Relaxed structures: P63mc CdS(10-10) on R-3m RbTmS2(10-14)

5 cells of CdS(10-10) on 4 of RbTmS2(10-14), with [1-21-3] along [1-210]; the film is strained by +3.5% and −2.5% in the plane and −0.9% along its normal. The learned potential PET-MAD placed the film on the substrate, for up to three pairs of terminations. DFT then relaxed up to 6 Å on each side of the interface, with the rest of the substrate held and the rest of the film rigid, and the same atoms of each slab alone.

The interface (60 Cd, 28 Rb, 116 S and 28 Tm atoms), relaxed in r2SCAN+rVV10:
232
Lattice="-7.9634 0 0 -3.9817 -17.7735 0 0 0 53.76" pbc="T T F"
Rb -7.958 -10.873 6.85
Rb -3.977 -10.873 6.85
Rb -7.958 -1.986 6.85
Rb -3.977 -1.986 6.85
S -9.953 -17.112 6.907
S -5.971 -17.112 6.907
S -5.971 -8.225 6.907
S -1.989 -8.225 6.907
S -9.954 -13.464 7.341
S -5.973 -13.464 7.341
S -5.973 -4.577 7.341
S -1.991 -4.577 7.341
Tm -7.963 -15.378 7.354
Tm -3.982 -15.378 7.354
Tm -7.963 -6.491 7.354
Tm -3.982 -6.491 7.354
S -7.964 -15.289 10.002
S -3.982 -15.289 10.002
S -7.964 -6.402 10.002
S -3.982 -6.402 10.002
Tm -9.955 -13.37 10.108
Tm -5.973 -13.37 10.108
Rb -9.952 -9.008 10.101
Rb -5.971 -9.008 10.101
Tm -5.973 -4.484 10.108
Tm -1.992 -4.484 10.108
Rb -5.971 -0.121 10.101
Rb -1.989 -0.121 10.101
S -7.964 -11.531 10.318
S -3.982 -11.531 10.318
S -7.964 -2.644 10.318
S -3.982 -2.644 10.318
S -9.954 -13.418 12.894
S -5.973 -13.418 12.894
S -5.973 -4.531 12.894
S -1.991 -4.531 12.894
Rb -7.963 -16.023 13.126
Rb -3.982 -16.023 13.126
Tm -7.963 -11.579 13.126
Tm -3.982 -11.579 13.126
Rb -7.963 -7.136 13.126
Rb -3.982 -7.136 13.126
Tm -7.963 -2.693 13.126
Tm -3.982 -2.693 13.126
S -9.954 -9.741 13.357
S -5.973 -9.741 13.357
S -5.973 -0.855 13.357
S -1.991 -0.855 13.357
S -7.963 -11.634 15.845
S -3.982 -11.634 15.845
S -7.963 -2.747 15.845
S -3.982 -2.747 15.845
Rb -9.954 -14.239 16.076
Rb -5.973 -14.239 16.076
Tm -9.954 -9.795 16.076
Tm -5.973 -9.795 16.076
Rb -5.973 -5.352 16.076
Rb -1.991 -5.352 16.076
Tm -5.973 -0.909 16.076
Tm -1.991 -0.909 16.076
S -7.963 -16.844 16.308
S -3.982 -16.844 16.308
S -7.963 -7.957 16.308
S -3.982 -7.957 16.308
S -9.954 -9.85 18.796
S -5.973 -9.85 18.796
S -5.973 -0.963 18.796
S -1.991 -0.963 18.796
Tm -7.963 -16.898 19.027
Tm -3.982 -16.898 19.027
Rb -7.963 -12.455 19.027
Rb -3.982 -12.455 19.027
Tm -7.963 -8.011 19.027
Tm -3.982 -8.011 19.027
Rb -7.963 -3.568 19.027
Rb -3.982 -3.568 19.027
S -9.954 -15.06 19.259
S -5.973 -15.06 19.259
S -5.973 -6.173 19.259
S -1.991 -6.173 19.259
S -7.969 -8.05 21.741
S -7.947 -16.912 21.817
S -3.985 -16.909 21.803
S -3.984 -8.06 21.764
Tm -5.981 -15.113 21.939
Tm -9.92 -15.083 22.03
Rb -9.94 -10.593 21.984
Rb -5.98 -10.6 21.959
Tm -5.966 -6.234 21.989
Tm -2.011 -6.243 21.959
Rb -2.023 -1.742 21.962
S -4.007 -13.252 22.114
S -7.96 -4.346 22.097
Rb -5.936 -1.72 22.148
S -7.912 -13.254 22.249
S -3.999 -4.398 22.175
S -1.927 -6.269 24.649
S -9.958 -14.912 24.683
Tm -4.004 -13.114 24.684
S -6.05 -6.182 24.668
Tm -8.055 -4.365 24.67
Tm -3.928 -4.477 24.871
Tm -7.944 -13.098 24.995
S -5.939 -11.402 25.034
S -2.08 -2.648 24.968
S -5.923 -14.974 25.121
S -10.066 -11.294 25.133
Rb -7.906 -8.789 25.073
Rb -4.053 -17.74 25.261
Rb -4.043 -8.654 25.268
S -6.021 -2.718 25.404
Rb -8.142 -17.543 25.554
Cd -5.024 -14.787 27.666
Cd -10.227 -11.273 27.69
S -3.744 -5.211 27.652
Cd -5.834 -3.741 27.733
S -10.819 -16.073 27.815
S -8.121 -12.687 27.788
S -6.019 -8.832 27.86
S -0.953 -1.756 28.017
Cd -8.012 -7.581 28.499
S -4.27 -12.517 28.727
Cd -6.409 -11.123 28.826
S -2.123 -8.909 28.825
Cd -1.933 -3.934 28.833
Cd -2.946 -0.658 28.772
S -6.887 -15.962 28.941
Cd -4.247 -7.365 28.91
S -7.647 -5.181 28.89
Cd -9.137 -14.666 28.974
S -5.159 -1.685 29.086
Cd -7.282 -0.284 29.223
Cd -3.819 -12.793 31.251
S -7.183 -10.631 31.281
Cd -9.359 -9.289 31.314
Cd -6.986 -5.656 31.334
S -2.395 -3.535 31.349
Cd -6.229 -16.288 31.367
S -9.631 -14.149 31.405
S -4.839 -7.03 31.36
Cd -4.532 -2.208 31.479
S -4.112 -17.66 31.553
S -8.02 -17.702 32.473
Cd -10.176 -16.36 32.5
S -5.631 -14.147 32.473
Cd -7.787 -12.805 32.5
S -3.241 -10.592 32.473
Cd -5.398 -9.25 32.5
S -8.816 -7.038 32.473
Cd -3.009 -5.696 32.5
S -6.427 -3.483 32.473
Cd -0.62 -2.141 32.5
S -10.806 -15.931 34.919
Cd -4.995 -14.579 34.892
S -8.417 -12.376 34.919
Cd -2.606 -11.025 34.892
S -6.028 -8.821 34.919
Cd -8.18 -7.47 34.892
S -3.639 -5.266 34.919
Cd -5.791 -3.915 34.892
S -1.25 -1.712 34.919
Cd -3.402 -0.361 34.892
S -6.825 -15.924 36.035
S -4.436 -12.37 36.035
S -2.047 -8.815 36.035
S -7.621 -5.26 36.035
S -5.232 -1.706 36.035
Cd -8.982 -14.582 36.062
Cd -6.593 -11.028 36.062
Cd -4.203 -7.473 36.062
Cd -1.814 -3.918 36.062
Cd -7.389 -0.363 36.062
S -4.037 -17.708 38.481
Cd -6.189 -16.357 38.453
S -9.612 -14.153 38.481
Cd -3.8 -12.802 38.453
S -7.223 -10.599 38.481
Cd -9.375 -9.247 38.453
S -4.834 -7.044 38.481
Cd -6.985 -5.693 38.453
S -2.445 -3.489 38.481
Cd -4.596 -2.138 38.453
S -8.02 -17.702 39.597
Cd -10.176 -16.36 39.623
S -5.631 -14.147 39.597
Cd -7.787 -12.805 39.623
S -3.241 -10.592 39.597
Cd -5.398 -9.25 39.623
S -8.816 -7.038 39.597
Cd -3.009 -5.696 39.623
S -6.427 -3.483 39.597
Cd -0.62 -2.141 39.623
S -10.806 -15.931 42.042
Cd -4.995 -14.579 42.015
S -8.417 -12.376 42.042
Cd -2.606 -11.025 42.015
S -6.028 -8.821 42.042
Cd -8.18 -7.47 42.015
S -3.639 -5.266 42.042
Cd -5.791 -3.915 42.015
S -1.25 -1.712 42.042
Cd -3.402 -0.361 42.015
Cd -8.939 -14.605 43.111
Cd -6.55 -11.051 43.111
Cd -4.161 -7.496 43.111
Cd -1.772 -3.941 43.111
Cd -7.346 -0.387 43.111
S -6.79 -15.953 43.18
S -4.401 -12.398 43.18
S -2.012 -8.844 43.18
S -7.586 -5.289 43.18
S -5.197 -1.734 43.18
S -3.993 -17.727 45.549
S -9.568 -14.172 45.549
S -7.178 -10.617 45.549
S -4.79 -7.063 45.549
S -2.4 -3.508 45.549
Cd -6.192 -16.368 45.669
Cd -3.803 -12.813 45.669
Cd -9.378 -9.258 45.669
Cd -6.989 -5.704 45.669
Cd -4.599 -2.149 45.669
Cd -9.818 -16.585 46.148
Cd -7.429 -13.03 46.148
Cd -5.04 -9.475 46.148
Cd -2.651 -5.92 46.148
Cd -8.226 -2.366 46.148
S -5.481 -14.264 46.852
S -3.092 -10.71 46.852
S -8.666 -7.155 46.852
S -6.277 -3.6 46.852
S -3.888 -0.046 46.852

The strained slab of P63mc CdS(10-10) alone (60 Cd and 60 S atoms), relaxed in r2SCAN+rVV10:
120
Lattice="-7.9634 0 0 -3.9817 -17.7735 0 0 0 33.6" pbc="T T F"
S -10.673 -16.019 7.206
S -8.285 -12.464 7.205
S -5.895 -8.908 7.205
S -3.507 -5.353 7.205
S -1.117 -1.799 7.205
Cd -4.657 -14.782 7.913
Cd -10.231 -11.227 7.912
Cd -7.842 -7.672 7.912
Cd -5.454 -4.117 7.912
Cd -3.065 -0.563 7.912
Cd -8.993 -14.569 8.388
Cd -6.604 -11.014 8.388
Cd -4.214 -7.46 8.388
Cd -1.825 -3.905 8.388
Cd -7.399 -0.351 8.389
S -6.792 -15.927 8.509
S -4.403 -12.372 8.509
S -2.013 -8.817 8.509
S -7.588 -5.263 8.509
S -5.198 -1.709 8.509
S -4.015 -17.715 10.883
Cd -6.16 -16.36 10.947
S -9.59 -14.161 10.883
Cd -3.771 -12.805 10.947
S -7.201 -10.605 10.883
Cd -9.345 -9.251 10.947
S -4.812 -7.051 10.883
Cd -6.956 -5.696 10.947
S -2.423 -3.496 10.883
Cd -4.567 -2.141 10.947
S -8.027 -17.685 12.017
Cd -10.184 -16.343 12.043
S -5.638 -14.13 12.017
Cd -7.795 -12.788 12.043
S -3.249 -10.576 12.017
Cd -5.406 -9.234 12.043
S -8.824 -7.021 12.017
Cd -3.017 -5.679 12.043
S -6.435 -3.466 12.017
Cd -0.628 -2.124 12.043
Cd -5.002 -14.563 14.435
Cd -2.613 -11.008 14.435
Cd -8.188 -7.453 14.435
Cd -5.799 -3.899 14.435
Cd -3.41 -0.344 14.435
S -10.814 -15.914 14.462
S -8.425 -12.359 14.462
S -6.036 -8.805 14.462
S -3.647 -5.25 14.462
S -1.258 -1.695 14.462
S -6.833 -15.908 15.579
Cd -8.989 -14.566 15.605
S -4.444 -12.353 15.579
Cd -6.6 -11.011 15.605
S -2.055 -8.798 15.579
Cd -4.211 -7.456 15.605
S -7.629 -5.244 15.579
Cd -1.822 -3.902 15.605
S -5.24 -1.689 15.579
Cd -7.396 -0.347 15.605
S -4.045 -17.691 18.024
Cd -6.197 -16.34 17.997
S -9.619 -14.137 18.024
Cd -3.808 -12.786 17.997
S -7.23 -10.582 18.024
Cd -9.382 -9.231 17.997
S -4.841 -7.027 18.024
Cd -6.993 -5.676 17.997
S -2.452 -3.473 18.024
Cd -4.604 -2.121 17.997
S -8.027 -17.685 19.14
S -5.638 -14.13 19.14
S -3.249 -10.576 19.14
S -8.824 -7.021 19.14
S -6.435 -3.466 19.14
Cd -10.184 -16.343 19.167
Cd -7.795 -12.788 19.167
Cd -5.406 -9.234 19.167
Cd -3.017 -5.679 19.167
Cd -0.628 -2.124 19.167
S -10.814 -15.914 21.586
Cd -5.002 -14.563 21.558
S -8.425 -12.359 21.586
Cd -2.613 -11.008 21.558
S -6.036 -8.805 21.586
Cd -8.188 -7.453 21.558
S -3.647 -5.25 21.586
Cd -5.799 -3.899 21.558
S -1.258 -1.695 21.586
Cd -3.41 -0.344 21.558
S -6.798 -15.937 22.724
Cd -8.947 -14.589 22.654
S -4.409 -12.382 22.724
Cd -6.558 -11.034 22.654
S -2.02 -8.827 22.724
Cd -4.169 -7.479 22.654
S -7.594 -5.272 22.724
Cd -1.78 -3.925 22.654
S -5.205 -1.718 22.724
Cd -7.354 -0.37 22.654
S -4.001 -17.71 25.092
S -9.575 -14.156 25.092
S -7.186 -10.601 25.092
S -4.797 -7.046 25.092
S -2.408 -3.492 25.092
Cd -6.2 -16.351 25.212
Cd -3.811 -12.797 25.212
Cd -9.385 -9.242 25.212
Cd -6.996 -5.687 25.212
Cd -4.607 -2.132 25.212
Cd -9.826 -16.568 25.691
Cd -7.437 -13.013 25.691
Cd -5.048 -9.459 25.691
Cd -2.659 -5.904 25.691
Cd -8.233 -2.349 25.691
S -5.488 -14.248 26.395
S -3.099 -10.693 26.395
S -8.674 -7.138 26.395
S -6.285 -3.584 26.395
S -3.896 -0.029 26.395
